Crystal record: Sr2CuCl4I2 (I4/mmm)

Sr2CuCl4I2 was derived from Ba2CuCl4I2 (I4/mmm; itself a randomly generated crystal) by replacing Ba by Sr.

The geometry is from PBE (420 eV cutoff) under symmetry constraints. Values from the machine-learned potential PET-OMat-S follow a separate relaxation.

Computing times, on virtual CPUs of a shared Intel Xeon (Granite Rapids) server
Method | k-points | One run
PBE | 6×6×6 | 34 s on 1 CPU
r2SCAN | 6×6×6 | 70 s on 1 CPU
PET-OMat-S | n/a | under 1 s on 1 CPU
One run is the wall time to compute the 9-atom cell from scratch, at fixed geometry with those k-points, plus any analysis of its bands, orbitals and charges, which differs between methods.

The cell's proportions changed by 30% as it relaxed. A machine-learned potential finds that this structure, once disturbed, distorts and gains at least 70 meV per atom. The density of states is a broadened average over interpolated bands, and can be 20% or more from the value at the Fermi level itself. The formation energy's elemental references include the I2 molecule.

Property | PBE | PET-OMat-S
Formation energy (eV/atom) | −1.559 | −1.648
Volume per atom (Å³) | 34.88 | 34.38
Density of states at E_F (states/eV per atom) | 0.36 | n/a
Highest phonon at Γ (cm⁻¹) | 253 | 258

It has no band gap in PBE, and the states at the Fermi level are mainly Cu d and I p.

At 0 K, PBE finds it unstable, with imaginary vibration at the zone centre (down to 55i cm⁻¹).

The crystal is tetragonal (I4/mmm). Its primitive cell in extended XYZ format, in Å:
9
Lattice="-4.1362 4.1362 4.5868 4.1362 -4.1362 4.5868 4.1362 4.1362 -4.5868" pbc="T T T"
Cl 0 2.459 4.587
Cl 2.459 0 4.587
Cl 4.136 1.677 0
Cl 1.677 4.136 0
Cu 0 0 4.587
I 0 0 7.379
I 0 0 1.794
Sr 0 4.136 2.293
Sr 4.136 0 2.293